Relaxed crystal structures

Hg3BeTe4 (P-43m), relaxed in r2SCAN+rVV10:
{"group": "P-43m", "cell": {"a": 6.3}, "sites": [["Hg", "3c", 0, 0.5, 0.5], ["Be", "1a", 0, 0, 0], ["Te", "4e", 0.2272, 0.2272, 0.2272]]}

Zn3BeS4 (R3m), relaxed in r2SCAN+rVV10:
{"group": "R3m", "cell": {"a": 3.709, "c": 36.487}, "sites": [["Zn", "3a", 0, 0, 0], ["Zn", "3a", 0, 0, 0.2471], ["Zn", "3a", 0, 0, 0.4941], ["Be", "3a", 0, 0, 0.7468], ["S", "3a", 0, 0, 0.1838], ["S", "3a", 0, 0, 0.4304], ["S", "3a", 0, 0, 0.6895], ["S", "3a", 0, 0, 0.9367]]}

Zn3BeS4 (I-42m), relaxed in r2SCAN+rVV10:
{"group": "I-42m", "cell": {"a": 5.248, "c": 10.455}, "sites": [["Be", "2a", 0, 0, 0], ["Zn", "2b", 0, 0, 0.5], ["Zn", "4d", 0, 0.5, 0.25], ["S", "8i", 0.233, 0.233, 0.118]]}

MgZn3O4 (Cm), relaxed in r2SCAN+rVV10:
{"group": "Cm", "cell": {"a": 11.76, "b": 3.244, "c": 5.598, "beta": 118.43}, "sites": [["Mg", "2a", 0, 0, 0], ["Zn", "2a", 0.2476, 0, 0.9096], ["Zn", "2a", 0.4988, 0, 0.4952], ["Zn", "2a", 0.7482, 0, 0.4149], ["O", "2a", 0.0565, 0, 0.7226], ["O", "2a", 0.3066, 0, 0.3045], ["O", "2a", 0.5569, 0, 0.2195], ["O", "2a", 0.81, 0, 0.8088]]}

CaCd3O4 (Cmmm), relaxed in r2SCAN+rVV10:
{"group": "Cmmm", "cell": {"a": 6.625, "b": 9.401, "c": 3.347}, "sites": [["Ca", "2a", 0, 0, 0], ["Cd", "2b", 0.5, 0, 0], ["Cd", "4f", 0.25, 0.25, 0.5], ["O", "4h", 0.2485, 0, 0.5], ["O", "4i", 0, 0.2507, 0]]}

SrCd3O4 (Cmmm), relaxed in r2SCAN+rVV10:
{"group": "Cmmm", "cell": {"a": 6.74, "b": 9.569, "c": 3.42}, "sites": [["Sr", "2a", 0, 0, 0], ["Cd", "2b", 0.5, 0, 0], ["Cd", "4f", 0.25, 0.25, 0.5], ["O", "4h", 0.2614, 0, 0.5], ["O", "4i", 0, 0.2568, 0]]}

SrCd3O4 (Pm-3m), relaxed in r2SCAN+rVV10:
{"group": "Pm-3m", "cell": {"a": 4.805}, "sites": [["Sr", "1a", 0, 0, 0], ["Cd", "3c", 0, 0.5, 0.5], ["O", "1b", 0.5, 0.5, 0.5], ["O", "3d", 0.5, 0, 0]]}
